Relaxed point defects in YTa2N4 (Cmcm)

Each is one defect in a periodic cell, named by the atoms that it adds and removes. Nearby atoms may have rearranged, and its site needn't be the most stable one. Unless it was free, the lattice is the bulk crystal's, which may come from another functional.

Rh in place of one N atom (N39RhTa20Y10), relaxed in r2SCAN:
70
Lattice="-7.7877 -5.0818 0 7.7877 -5.0818 0 0 0 10.3232" pbc="T T T"
N -1.547 -5.055 0.001
N 1.556 -5.054 0.001
N -4.681 -5.05 0.025
N 4.685 -5.05 0.024
Ta -3.12 -6.354 0.695
Ta 0.002 -6.442 0.7
Ta 3.128 -6.356 0.696
Ta -1.565 -1.285 0.682
Ta 1.571 -1.287 0.683
N -3.116 -2.708 1.145
N 3.122 -2.707 1.145
N -1.552 -7.787 1.176
N 1.559 -7.785 1.176
N 0.004 -2.687 1.15
Y -1.561 -3.879 2.543
Y 1.568 -3.88 2.543
Y 4.67 -3.876 2.55
Y 0.004 -9.032 2.585
N -6.199 -5.652 2.552
N 6.206 -5.651 2.551
N -3.101 -5.642 2.575
N 0.003 -5.633 2.604
N 3.109 -5.641 2.575
Y -4.663 -3.877 2.55
N -1.51 -7.788 4.028
N 1.517 -7.788 4.029
N -3.104 -2.735 3.97
N 0.003 -2.722 3.962
N 3.111 -2.735 3.97
Ta 0.004 -6.344 4.393
Ta -1.531 -1.34 4.411
Ta 1.538 -1.34 4.411
Ta -3.154 -6.362 4.458
Ta 3.161 -6.362 4.458
N 0.003 -0.015 4.989
N -4.674 -5.108 5.132
N 4.682 -5.108 5.133
N -1.514 -5.11 5.185
N 1.521 -5.11 5.185
Ta -1.715 -8.823 5.736
Ta 1.723 -8.822 5.737
Ta -3.071 -3.805 5.825
Ta 3.078 -3.805 5.825
Ta 0.003 -3.761 5.881
N -3.13 -7.428 6.275
N 3.137 -7.428 6.274
N -1.535 -2.365 6.285
N 1.543 -2.365 6.285
Rh 0.004 -8.225 7.346
Y -4.687 -6.314 7.703
Y 4.694 -6.315 7.703
N -3.167 -4.433 7.727
N 3.175 -4.433 7.727
Y 0.004 -1.188 7.733
Y -1.627 -6.093 7.811
Y 1.634 -6.092 7.812
N -6.167 -4.6 7.756
N 6.174 -4.6 7.756
N 0.003 -4.437 7.758
N -3.098 -7.405 9.163
N 3.104 -7.406 9.163
N 0.004 -7.342 9.223
N -1.555 -2.351 9.166
N 1.562 -2.352 9.166
Ta -1.591 -8.845 9.592
Ta 1.599 -8.843 9.591
Ta -3.136 -3.754 9.645
Ta 3.146 -3.753 9.644
Ta 0.003 -3.731 9.655
N 0.005 -10.132 10.318

Mg in place of one Y atom (MgN40Ta20Y9), relaxed in r2SCAN:
70
Lattice="-7.7877 -5.0818 0 7.7877 -5.0818 0 0 0 10.3232" pbc="T T T"
N -4.688 -5.071 0.016
N -1.534 -5.084 0.011
N 1.539 -5.085 0.011
N 4.699 -5.071 0.017
Ta -3.139 -6.357 0.694
Ta 3.143 -6.353 0.693
Ta -1.555 -1.307 0.731
Ta 1.563 -1.304 0.73
Ta 0.004 -6.493 0.766
N -1.519 -7.807 1.159
N 1.524 -7.81 1.159
N -3.102 -2.718 1.159
N 0.003 -2.709 1.162
N 3.112 -2.72 1.159
Mg 0.004 -9.049 2.578
N 3.139 -5.65 2.582
N -6.292 -5.599 2.582
N -3.134 -5.65 2.582
N 0.005 -5.632 2.582
N 6.301 -5.598 2.582
Y -4.737 -3.869 2.582
Y -1.565 -3.915 2.582
Y 1.572 -3.911 2.582
Y 4.745 -3.873 2.582
N -1.52 -7.806 4.005
N 1.526 -7.809 4.006
N -3.103 -2.718 4.005
N 0.003 -2.709 4.002
N 3.112 -2.72 4.005
Ta 0.006 -6.493 4.396
Ta -1.555 -1.307 4.433
Ta 1.563 -1.304 4.436
Ta -3.137 -6.357 4.47
Ta 3.143 -6.354 4.471
N -4.688 -5.071 5.149
N 4.699 -5.071 5.148
N -1.534 -5.083 5.152
N 1.538 -5.084 5.153
N 0.002 -0.039 5.255
Ta -1.564 -8.844 5.872
Ta 1.574 -8.85 5.871
Ta -3.112 -3.773 5.858
Ta 0.005 -3.757 5.868
Ta 3.117 -3.777 5.857
N 0.002 -7.453 6.32
N -3.104 -7.424 6.312
N 3.113 -7.424 6.312
N -1.547 -2.37 6.315
N 1.553 -2.368 6.314
Y -4.67 -6.287 7.743
Y -1.554 -6.252 7.744
Y 1.561 -6.256 7.744
Y 4.677 -6.283 7.743
N -6.201 -4.501 7.744
N -3.123 -4.503 7.744
N 0.004 -4.509 7.744
N 3.129 -4.503 7.744
N 6.208 -4.501 7.744
Y 0.003 -1.148 7.744
N 0.002 -7.453 9.168
N -3.104 -7.424 9.176
N 3.113 -7.424 9.176
N -1.547 -2.37 9.172
N 1.553 -2.368 9.173
Ta -1.565 -8.845 9.617
Ta 1.574 -8.849 9.62
Ta -3.111 -3.773 9.629
Ta 0.006 -3.758 9.619
Ta 3.116 -3.777 9.63
N 0.002 -0.04 10.231

Mg in place of one Ta atom (MgN40Ta19Y10), relaxed in r2SCAN:
70
Lattice="-7.7877 -5.0818 0 7.7877 -5.0818 0 0 0 10.3232" pbc="T T T"
N 0 0.001 0.001
Ta -3.054 -6.424 0.705
Mg 0 -6.43 0.724
Ta 3.054 -6.424 0.705
Ta -1.591 -1.313 0.699
Ta 1.591 -1.313 0.699
N -1.645 -7.848 1.143
N 1.645 -7.848 1.143
N -3.121 -2.713 1.15
N 0 -2.705 1.146
N 3.121 -2.713 1.15
Y 0 -8.937 2.536
N -3.108 -5.662 2.584
N 3.108 -5.662 2.584
N -6.237 -5.647 2.577
N 6.237 -5.647 2.577
Y -4.66 -3.918 2.584
Y -1.545 -3.925 2.562
Y 1.545 -3.925 2.562
Y 4.66 -3.918 2.584
N 0 -5.605 2.665
N -1.565 -7.802 4.007
N 1.565 -7.802 4.007
N -3.112 -2.711 4.007
N 0 -2.703 4.006
N 3.112 -2.711 4.007
Ta -3.095 -6.415 4.443
Ta 0 -6.353 4.39
Ta 3.095 -6.415 4.443
Ta -1.561 -1.312 4.444
Ta 1.561 -1.312 4.444
N -4.667 -5.081 5.154
N -1.566 -5.081 5.179
N 1.566 -5.081 5.179
N 4.667 -5.081 5.154
N 0 -0.002 5.171
Ta -1.536 -8.839 5.908
Ta 1.536 -8.839 5.908
Ta -3.124 -3.773 5.871
Ta 0 -3.754 5.88
Ta 3.124 -3.773 5.871
N 0 -7.476 6.348
N -3.109 -7.448 6.317
N 3.109 -7.448 6.317
N -1.558 -2.363 6.311
N 1.558 -2.363 6.311
Y -4.668 -6.261 7.749
Y 4.668 -6.261 7.749
N -6.219 -4.537 7.735
N -3.121 -4.495 7.734
N 0 -4.487 7.741
N 3.121 -4.495 7.734
N 6.219 -4.537 7.735
Y -1.549 -6.246 7.77
Y 1.549 -6.246 7.77
Y 0 -1.177 7.753
N 0 -7.499 9.125
N -3.106 -7.433 9.15
N 3.106 -7.433 9.15
N -1.562 -2.365 9.176
N 1.562 -2.365 9.176
Ta -1.521 -8.799 9.632
Ta 1.521 -8.799 9.632
Ta -3.139 -3.764 9.62
Ta 0 -3.773 9.644
Ta 3.139 -3.764 9.62
N -4.643 -5.094 10.31
N -1.564 -5.061 10.312
N 1.564 -5.061 10.312
N 4.643 -5.094 10.31

Mg in place of one N atom (MgN39Ta20Y10), relaxed in r2SCAN:
70
Lattice="-7.7877 -5.0818 0 7.7877 -5.0818 0 0 0 10.3232" pbc="T T T"
N 0.003 -10.115 0.011
N -4.654 -5.07 0.014
N 4.661 -5.07 0.014
Ta 0.004 -6.357 0.632
Ta -3.148 -6.358 0.686
Ta 3.155 -6.358 0.686
Ta -1.516 -1.29 0.701
Ta 1.523 -1.29 0.7
N -1.552 -7.794 1.13
N 1.559 -7.794 1.13
N -3.116 -2.71 1.154
N 0.003 -2.707 1.16
N 3.123 -2.711 1.154
Y -4.652 -3.887 2.55
Y 0.004 -8.977 2.552
N -3.1 -5.654 2.568
N 0.004 -5.663 2.575
N 3.107 -5.653 2.568
N -6.214 -5.635 2.565
N 6.222 -5.634 2.565
Y -1.56 -3.881 2.55
Y 1.567 -3.88 2.55
Y 4.66 -3.887 2.55
N -1.513 -7.795 4.028
N 1.52 -7.795 4.027
N -3.111 -2.719 3.971
N 0.003 -2.722 3.967
N 3.118 -2.719 3.972
Ta 0.003 -6.329 4.391
Ta -1.509 -1.326 4.42
Ta 1.517 -1.325 4.42
Ta -3.142 -6.366 4.459
Ta 3.149 -6.366 4.459
N 0.003 -10.143 5.125
N -4.617 -5.104 5.118
N 4.625 -5.103 5.117
N -1.551 -5.109 5.175
N 1.558 -5.11 5.175
Ta -1.736 -8.91 5.678
Ta 1.742 -8.91 5.677
Ta 0.004 -3.818 5.839
Ta -3.069 -3.747 5.845
Ta 3.076 -3.747 5.845
N -3.141 -7.424 6.296
N 3.149 -7.424 6.295
N -1.556 -2.353 6.294
N 1.563 -2.354 6.294
Mg 0.004 -8.405 7.535
Y -4.695 -6.268 7.724
Y 4.702 -6.269 7.724
N -6.233 -4.482 7.718
N 6.241 -4.482 7.718
N -3.157 -4.446 7.736
N 0.003 -4.444 7.742
N 3.164 -4.447 7.736
Y 0.003 -1.265 7.723
Y -1.649 -6.109 7.761
Y 1.656 -6.11 7.76
N 0.004 -7.35 9.134
N -3.126 -7.41 9.16
N 3.133 -7.41 9.16
N -1.562 -2.333 9.16
N 1.569 -2.333 9.159
Ta 0.003 -3.769 9.637
Ta -3.078 -3.732 9.631
Ta 3.085 -3.732 9.631
Ta -1.677 -8.862 9.706
Ta 1.684 -8.863 9.706
N -1.561 -5.066 10.312
N 1.568 -5.066 10.312

Zn in place of one Y atom (N40Ta20Y9Zn), relaxed in r2SCAN:
70
Lattice="-7.7877 -5.0818 0 7.7877 -5.0818 0 0 0 10.3232" pbc="T T T"
N -4.695 -5.052 0.016
N -1.534 -5.075 0.011
N 1.539 -5.076 0.011
N 4.705 -5.052 0.017
Ta -3.144 -6.336 0.678
Ta 3.149 -6.333 0.676
Ta -1.549 -1.297 0.714
Ta 1.558 -1.294 0.712
Ta 0.004 -6.525 0.783
N -1.56 -7.765 1.114
N 1.567 -7.767 1.114
N -3.102 -2.705 1.151
N 0.003 -2.703 1.154
N 3.111 -2.706 1.151
N -6.294 -5.607 2.587
N -3.146 -5.639 2.577
N 0.004 -5.623 2.578
N 3.152 -5.639 2.577
N 6.302 -5.607 2.587
Y -4.77 -3.858 2.557
Y -1.57 -3.909 2.568
Y 1.578 -3.907 2.567
Y 4.778 -3.861 2.557
Zn 0.004 -9.281 2.956
N -1.518 -7.815 4.003
N 1.524 -7.817 4.003
N -3.104 -2.721 3.997
N 0.003 -2.713 4.005
N 3.112 -2.722 3.997
Ta 0.005 -6.508 4.367
Ta -3.138 -6.345 4.46
Ta 3.144 -6.344 4.461
Ta -1.577 -1.338 4.463
Ta 1.585 -1.336 4.464
N -1.528 -5.09 5.148
N 1.534 -5.091 5.148
N -4.691 -5.079 5.16
N 4.7 -5.079 5.16
N 0.003 -0.034 5.246
Ta -1.572 -8.843 5.895
Ta 1.58 -8.846 5.894
Ta -3.122 -3.787 5.856
Ta 0.004 -3.775 5.855
Ta 3.127 -3.788 5.855
N 0.003 -7.456 6.319
N -3.1 -7.425 6.303
N 3.107 -7.425 6.303
N -1.546 -2.371 6.31
N 1.553 -2.371 6.309
Y -4.668 -6.281 7.728
Y 4.676 -6.279 7.727
Y -1.554 -6.246 7.745
Y 1.561 -6.249 7.745
N -6.201 -4.5 7.742
N -3.122 -4.5 7.736
N 0.004 -4.502 7.742
N 3.128 -4.5 7.736
N 6.208 -4.5 7.742
Y 0.003 -1.154 7.752
N -3.118 -7.41 9.156
N 0.003 -7.443 9.168
N 3.127 -7.409 9.156
N -1.551 -2.364 9.167
N 1.557 -2.363 9.167
Ta -1.562 -8.837 9.626
Ta 1.569 -8.839 9.628
Ta 0.006 -3.769 9.626
Ta -3.116 -3.747 9.621
Ta 3.122 -3.75 9.622
N 0.002 -0.045 10.194

Zn in place of one Ta atom (N40Ta19Y10Zn), relaxed in r2SCAN:
70
Lattice="-7.7877 -5.0818 0 7.7877 -5.0818 0 0 0 10.3232" pbc="T T T"
N 0.003 -10.159 0.003
Ta -3.041 -6.424 0.71
Ta 3.049 -6.422 0.711
Ta -1.594 -1.311 0.69
Ta 1.598 -1.312 0.691
Zn 0.004 -6.459 0.813
N 1.665 -7.858 1.15
N 0.004 -2.709 1.144
N -1.659 -7.857 1.15
N -3.121 -2.709 1.152
N 3.128 -2.71 1.151
Y 0.004 -8.931 2.531
N -3.1 -5.66 2.584
N 3.106 -5.659 2.584
N -6.235 -5.645 2.576
N 6.242 -5.645 2.577
Y -4.655 -3.919 2.591
Y -1.542 -3.918 2.56
Y 1.55 -3.917 2.562
Y 4.662 -3.92 2.592
N 0.004 -5.613 2.663
N -1.561 -7.801 4.01
N 1.569 -7.801 4.01
N -3.109 -2.706 4.007
N 0.003 -2.704 4.006
N 3.115 -2.707 4.007
Ta -3.094 -6.413 4.445
Ta 3.101 -6.413 4.446
Ta 0.003 -6.349 4.404
Ta -1.553 -1.307 4.44
Ta 1.56 -1.305 4.441
N 0.003 -10.16 5.169
N -4.663 -5.077 5.154
N -1.564 -5.078 5.179
N 1.571 -5.078 5.178
N 4.67 -5.077 5.153
Ta -1.532 -8.836 5.901
Ta 1.538 -8.834 5.902
Ta -3.115 -3.767 5.873
Ta 0.004 -3.756 5.88
Ta 3.123 -3.767 5.873
N 0.004 -7.468 6.348
N -3.106 -7.445 6.317
N 3.112 -7.445 6.317
N -1.556 -2.359 6.311
N 1.563 -2.359 6.311
Y -4.664 -6.254 7.746
Y 4.672 -6.254 7.746
N -6.22 -4.534 7.736
N -3.119 -4.491 7.732
N 0.004 -4.479 7.745
N 3.127 -4.491 7.732
N 6.227 -4.534 7.736
Y -1.545 -6.24 7.775
Y 1.552 -6.241 7.778
Y 0.004 -1.19 7.758
N 0.003 -7.49 9.127
N -3.102 -7.427 9.148
N 3.11 -7.427 9.147
N -1.561 -2.366 9.18
N 1.568 -2.366 9.18
Ta -1.512 -8.804 9.619
Ta 1.522 -8.806 9.621
Ta -3.152 -3.747 9.615
Ta 3.16 -3.749 9.616
Ta 0.006 -3.8 9.664
N -4.638 -5.091 10.306
N -1.576 -5.05 10.304
N 1.581 -5.052 10.303
N 4.646 -5.091 10.307

Zn in place of one N atom (N39Ta20Y10Zn), relaxed in r2SCAN:
70
Lattice="-7.7877 -5.0818 0 7.7877 -5.0818 0 0 0 10.3232" pbc="T T T"
N 0 -10.122 0.004
N -4.662 -5.069 0.01
N 4.662 -5.069 0.01
Ta 0 -6.367 0.627
Ta -3.145 -6.359 0.686
Ta 3.145 -6.359 0.686
Ta -1.527 -1.288 0.688
Ta 1.527 -1.288 0.688
N -1.554 -7.797 1.135
N 1.554 -7.797 1.135
N -3.123 -2.711 1.151
N 0 -2.709 1.153
N 3.123 -2.711 1.151
Y -1.568 -3.865 2.544
Y 1.568 -3.865 2.544
Y 0 -8.99 2.557
N -3.101 -5.655 2.572
N 3.101 -5.655 2.572
N -6.216 -5.645 2.562
N 0 -5.647 2.56
N 6.216 -5.645 2.562
Y -4.66 -3.888 2.551
Y 4.66 -3.888 2.551
N -1.5 -7.792 4.045
N 1.5 -7.792 4.045
N -3.12 -2.727 3.975
N 0 -2.724 3.967
N 3.12 -2.727 3.975
Ta 0 -6.314 4.349
Ta -1.517 -1.325 4.419
Ta 1.517 -1.325 4.419
Ta -3.143 -6.364 4.465
Ta 3.143 -6.364 4.465
N 0 -10.149 5.113
N -4.628 -5.11 5.126
N 4.628 -5.11 5.126
N -1.548 -5.122 5.189
N 1.548 -5.122 5.189
Ta -1.73 -8.92 5.699
Ta 1.73 -8.92 5.699
Ta -3.076 -3.75 5.843
Ta 0 -3.816 5.84
Ta 3.076 -3.75 5.843
N -3.136 -7.432 6.3
N 3.136 -7.432 6.3
N -1.559 -2.359 6.295
N 1.559 -2.359 6.295
Zn 0 -8.321 7.454
Y -4.699 -6.278 7.724
Y 4.699 -6.278 7.724
N -6.248 -4.489 7.718
N -3.167 -4.453 7.736
N 0 -4.462 7.74
N 3.167 -4.453 7.736
N 6.248 -4.489 7.718
Y 0 -1.25 7.718
Y -1.653 -6.115 7.778
Y 1.653 -6.115 7.778
N 0 -7.368 9.134
N -3.124 -7.414 9.158
N 3.124 -7.414 9.158
N -1.566 -2.338 9.155
N 1.566 -2.338 9.155
Ta 0 -3.77 9.635
Ta -3.095 -3.737 9.63
Ta 3.095 -3.737 9.63
Ta -1.655 -8.867 9.691
Ta 1.655 -8.867 9.691
N -1.565 -5.071 10.302
N 1.565 -5.071 10.302

Ti in place of one Y atom (N40Ta20TiY9, net moment 1 μB), relaxed in r2SCAN:
70
Lattice="-7.7877 -5.0818 0 7.7877 -5.0818 0 0 0 10.3232" pbc="T T T"
N -4.687 -5.072 0.024
N -1.534 -5.091 0.008
N 1.534 -5.091 0.008
N 4.687 -5.072 0.024
Ta -3.155 -6.347 0.687
Ta 3.155 -6.347 0.687
Ta -1.548 -1.308 0.727
Ta 1.548 -1.308 0.727
Ta 0 -6.497 0.779
N -1.471 -7.859 1.2
N 1.471 -7.859 1.2
N -3.099 -2.711 1.162
N 0 -2.71 1.168
N 3.099 -2.711 1.162
Ti 0 -8.91 2.581
N -3.126 -5.67 2.581
N 3.126 -5.67 2.581
N 0 -5.611 2.581
N -6.349 -5.534 2.581
N 6.349 -5.534 2.581
Y -4.737 -3.875 2.581
Y -1.568 -3.913 2.581
Y 1.568 -3.913 2.581
Y 4.737 -3.875 2.581
N -1.471 -7.859 3.961
N 1.471 -7.859 3.961
N -3.099 -2.711 4
N 0 -2.71 3.994
N 3.099 -2.711 4
Ta 0 -6.497 4.383
Ta -1.548 -1.308 4.434
Ta 1.548 -1.308 4.434
Ta -3.155 -6.347 4.475
Ta 3.155 -6.347 4.475
N -4.687 -5.072 5.138
N 4.687 -5.072 5.138
N -1.534 -5.091 5.153
N 1.534 -5.091 5.153
N 0 -0.036 5.239
Ta -3.105 -3.781 5.85
Ta 3.105 -3.781 5.85
Ta -1.565 -8.861 5.877
Ta 1.565 -8.861 5.877
Ta 0 -3.772 5.858
N 0 -7.461 6.317
N -3.089 -7.432 6.295
N 3.089 -7.432 6.295
N -1.552 -2.36 6.307
N 1.552 -2.36 6.307
Y -4.668 -6.297 7.742
Y -1.554 -6.254 7.742
Y 1.554 -6.254 7.742
Y 4.668 -6.297 7.742
N -6.208 -4.517 7.742
N -3.126 -4.496 7.742
N 0 -4.499 7.742
N 3.126 -4.496 7.742
N 6.208 -4.517 7.742
Y 0 -1.182 7.742
N 0 -7.461 9.168
N -3.089 -7.432 9.19
N 3.089 -7.432 9.19
N -1.552 -2.36 9.178
N 1.552 -2.36 9.178
Ta -1.565 -8.861 9.608
Ta 1.565 -8.861 9.608
Ta -3.105 -3.781 9.635
Ta 0 -3.772 9.627
Ta 3.105 -3.781 9.635
N 0 -0.036 10.246

Ti in place of one Ta atom (N40Ta19TiY10), relaxed in r2SCAN:
70
Lattice="-7.7877 -5.0818 0 7.7877 -5.0818 0 0 0 10.3232" pbc="T T T"
N -4.651 -5.084 0
N -1.567 -5.085 0.003
N 1.567 -5.085 0.003
N 4.651 -5.084 0
N 0 -0.002 0.004
Ta -3.046 -6.416 0.712
Ti 0 -6.373 0.672
Ta 3.046 -6.416 0.712
Ta -1.56 -1.309 0.698
Ta 1.56 -1.309 0.698
N -1.588 -7.817 1.148
N 1.588 -7.817 1.148
N -3.119 -2.711 1.154
N 0 -2.733 1.151
N 3.119 -2.711 1.154
Y 0 -8.922 2.55
N -3.109 -5.658 2.582
N 0 -5.668 2.585
N 3.109 -5.658 2.582
N -6.244 -5.649 2.579
N 6.244 -5.649 2.579
Y -4.667 -3.925 2.578
Y -1.552 -3.909 2.573
Y 1.552 -3.909 2.573
Y 4.667 -3.925 2.578
N -1.574 -7.81 4.007
N 1.574 -7.81 4.007
N -3.119 -2.711 4.005
N 0 -2.73 4.006
N 3.119 -2.711 4.005
Ta -3.098 -6.421 4.446
Ta 0 -6.35 4.422
Ta 3.098 -6.421 4.446
Ta -1.543 -1.303 4.454
Ta 1.543 -1.303 4.454
N -4.66 -5.082 5.161
N -1.581 -5.081 5.159
N 1.581 -5.081 5.159
N 4.66 -5.082 5.161
N 0 -0.003 5.17
Ta -1.527 -8.854 5.877
Ta 1.527 -8.854 5.877
Ta -3.109 -3.75 5.879
Ta 0 -3.794 5.854
Ta 3.109 -3.75 5.879
N -3.121 -7.451 6.319
N 3.121 -7.451 6.319
N 0 -7.437 6.325
N -1.569 -2.355 6.314
N 1.569 -2.355 6.314
Y -4.671 -6.238 7.745
Y 4.671 -6.238 7.745
N -6.238 -4.514 7.744
N -3.109 -4.504 7.741
N 0 -4.498 7.743
N 3.109 -4.504 7.741
N 6.238 -4.514 7.744
Y 0 -1.216 7.747
Y -1.554 -6.267 7.756
Y 1.554 -6.267 7.756
N -3.124 -7.448 9.164
N 0 -7.43 9.177
N 3.124 -7.448 9.164
N -1.57 -2.358 9.174
N 1.57 -2.358 9.174
Ta -1.518 -8.842 9.634
Ta 1.518 -8.842 9.634
Ta -3.124 -3.742 9.62
Ta 3.124 -3.742 9.62
Ta 0 -3.811 9.651

Ti in place of one N atom (N39Ta20TiY10), relaxed in r2SCAN:
70
Lattice="-7.7877 -5.0818 0 7.7877 -5.0818 0 0 0 10.3232" pbc="T T T"
N -4.659 -5.067 0.013
N -1.611 -5.051 0.005
N 1.611 -5.051 0.005
N 4.659 -5.067 0.013
N 0 -10.128 0.087
Ta 0 -6.412 0.598
Ta -3.104 -6.392 0.708
Ta 3.104 -6.392 0.708
Ta -1.544 -1.279 0.684
Ta 1.544 -1.279 0.684
N -3.134 -2.689 1.149
N 0 -2.714 1.141
N 3.134 -2.689 1.149
N -1.587 -7.784 1.199
N 1.587 -7.784 1.199
Y -1.564 -3.879 2.545
Y 1.564 -3.879 2.545
Y 0 -8.991 2.574
N -6.212 -5.651 2.564
N 6.212 -5.651 2.564
N -3.095 -5.635 2.577
N 0 -5.618 2.593
N 3.095 -5.635 2.577
Y -4.658 -3.906 2.552
Y 4.658 -3.906 2.552
N -1.519 -7.782 4.012
N 1.519 -7.782 4.012
N -3.119 -2.721 3.969
N 0 -2.727 3.974
N 3.119 -2.721 3.969
Ta -3.146 -6.368 4.447
Ta 3.146 -6.368 4.447
Ta 0 -6.317 4.363
Ta -1.517 -1.326 4.421
Ta 1.517 -1.326 4.421
N 0 -10.138 5.049
N -4.625 -5.104 5.113
N 4.625 -5.104 5.113
N -1.562 -5.109 5.185
N 1.562 -5.109 5.185
Ta -1.714 -8.864 5.666
Ta 1.714 -8.864 5.666
Ta 0 -3.828 5.829
Ta -3.087 -3.744 5.842
Ta 3.087 -3.744 5.842
N -3.143 -7.426 6.286
N 3.143 -7.426 6.286
N -1.57 -2.363 6.277
N 1.57 -2.363 6.277
Ti 0 -8.49 7.572
Y -4.703 -6.245 7.718
Y 4.703 -6.245 7.718
N -6.281 -4.596 7.682
N 6.281 -4.596 7.682
N -3.176 -4.437 7.727
N 0 -4.414 7.742
N 3.176 -4.437 7.727
Y 0 -1.371 7.721
Y -1.653 -6.101 7.753
Y 1.653 -6.101 7.753
N 0 -7.265 9.092
N -3.102 -7.429 9.159
N 3.102 -7.429 9.159
N -1.591 -2.355 9.175
N 1.591 -2.355 9.175
Ta -3.129 -3.722 9.621
Ta 3.129 -3.722 9.621
Ta -1.528 -8.807 9.699
Ta 1.528 -8.807 9.699
Ta 0 -3.815 9.676

Cr in place of one Y atom (CrN40Ta20Y9, net moment 3.8 μB), relaxed in r2SCAN:
70
Lattice="-7.7877 -5.0818 0 7.7877 -5.0818 0 0 0 10.3232" pbc="T T T"
N -1.534 -5.07 0.011
N 1.54 -5.07 0.012
N -4.697 -5.04 0.025
N 4.704 -5.04 0.025
Ta -3.145 -6.331 0.668
Ta 3.153 -6.33 0.668
Ta -1.542 -1.284 0.723
Ta 1.547 -1.284 0.721
Ta 0.006 -6.53 0.782
N -1.576 -7.748 1.095
N 1.583 -7.749 1.096
N -3.097 -2.694 1.148
N 3.104 -2.694 1.148
N 0.003 -2.7 1.155
Y -4.767 -3.859 2.538
Y 4.774 -3.86 2.538
N -6.316 -5.589 2.594
N -3.146 -5.64 2.575
N 0.004 -5.619 2.574
N 3.152 -5.64 2.575
N 6.324 -5.589 2.594
Y -1.571 -3.908 2.563
Y 1.578 -3.906 2.563
Cr 0.004 -9.274 3.174
N -1.494 -7.848 3.976
N 1.5 -7.849 3.977
N -3.104 -2.726 3.994
N 0.003 -2.715 4.003
N 3.112 -2.726 3.994
Ta 0.004 -6.505 4.359
Ta -3.146 -6.351 4.453
Ta 3.151 -6.35 4.454
Ta -1.573 -1.342 4.466
Ta 1.58 -1.339 4.466
N -1.527 -5.098 5.146
N 1.532 -5.098 5.146
N -4.686 -5.089 5.162
N 4.696 -5.089 5.161
N 0.002 -0.055 5.276
Ta -1.576 -8.853 5.901
Ta 1.584 -8.856 5.899
Ta -3.117 -3.793 5.851
Ta 0.006 -3.78 5.857
Ta 3.123 -3.795 5.85
N 0.003 -7.466 6.31
N -3.095 -7.432 6.291
N 3.104 -7.431 6.291
N -1.548 -2.381 6.309
N 1.554 -2.38 6.309
Y -4.668 -6.281 7.718
Y -1.554 -6.25 7.742
Y 1.562 -6.252 7.741
Y 4.675 -6.279 7.719
N -6.192 -4.498 7.742
N -3.12 -4.501 7.734
N 0.004 -4.505 7.743
N 3.127 -4.501 7.734
N 6.2 -4.497 7.743
Y 0.003 -1.149 7.755
N -3.13 -7.403 9.146
N 3.137 -7.402 9.146
N 0.003 -7.438 9.165
N -1.549 -2.358 9.165
N 1.557 -2.358 9.166
Ta -1.558 -8.835 9.632
Ta 1.567 -8.835 9.632
Ta 0.002 -3.767 9.624
Ta -3.112 -3.736 9.614
Ta 3.118 -3.736 9.615
N 0.003 -0.043 10.175

Cr in place of one Ta atom (CrN40Ta19Y10, net moment 2.8 μB), relaxed in r2SCAN:
70
Lattice="-7.7877 -5.0818 0 7.7877 -5.0818 0 0 0 10.3232" pbc="T T T"
N -4.656 -5.079 0.003
N -1.532 -5.093 0.01
N 1.538 -5.095 0.009
N 4.664 -5.079 0.003
N 0.002 -0.004 0
Ta -3.053 -6.39 0.706
Cr 0.004 -6.45 0.678
Ta 3.06 -6.386 0.706
Ta -1.586 -1.316 0.71
Ta 1.59 -1.313 0.707
N -1.579 -7.799 1.134
N 1.585 -7.799 1.133
N -3.116 -2.72 1.158
N 0.003 -2.719 1.152
N 3.125 -2.72 1.157
Y 0.004 -8.907 2.543
N -3.113 -5.657 2.581
N 0.004 -5.682 2.609
N 3.12 -5.657 2.581
N -6.238 -5.637 2.579
N 6.246 -5.637 2.58
Y -4.665 -3.906 2.578
Y -1.543 -3.929 2.571
Y 1.551 -3.926 2.571
Y 4.672 -3.907 2.579
N -1.576 -7.809 4.012
N 1.584 -7.809 4.012
N -3.111 -2.708 4.007
N 0.004 -2.724 4.006
N 3.118 -2.708 4.006
Ta -3.091 -6.42 4.449
Ta 0.003 -6.33 4.404
Ta 3.098 -6.42 4.451
Ta -1.542 -1.303 4.451
Ta 1.551 -1.303 4.45
N -7.784 -5.081 5.17
N -4.655 -5.08 5.163
N -1.578 -5.075 5.163
N 1.586 -5.076 5.164
N 4.663 -5.079 5.162
Ta -1.518 -8.845 5.884
Ta 1.524 -8.845 5.883
Ta -3.111 -3.754 5.878
Ta 0.005 -3.779 5.862
Ta 3.119 -3.754 5.88
N -3.116 -7.447 6.319
N 0.004 -7.446 6.337
N 3.123 -7.447 6.319
N -1.562 -2.352 6.313
N 1.569 -2.352 6.313
Y -4.669 -6.245 7.742
Y 4.676 -6.245 7.742
N -6.229 -4.519 7.745
N -3.11 -4.501 7.741
N 0.004 -4.49 7.745
N 3.117 -4.501 7.742
N 6.236 -4.519 7.745
Y -1.548 -6.258 7.763
Y 1.555 -6.259 7.764
Y 0.004 -1.205 7.76
N 0.002 -7.451 9.172
N -3.12 -7.433 9.158
N 3.128 -7.433 9.158
N -1.561 -2.37 9.182
N 1.568 -2.369 9.183
Ta -1.531 -8.829 9.63
Ta 1.542 -8.832 9.631
Ta -3.142 -3.74 9.618
Ta 3.148 -3.741 9.62
Ta 0.003 -3.808 9.661
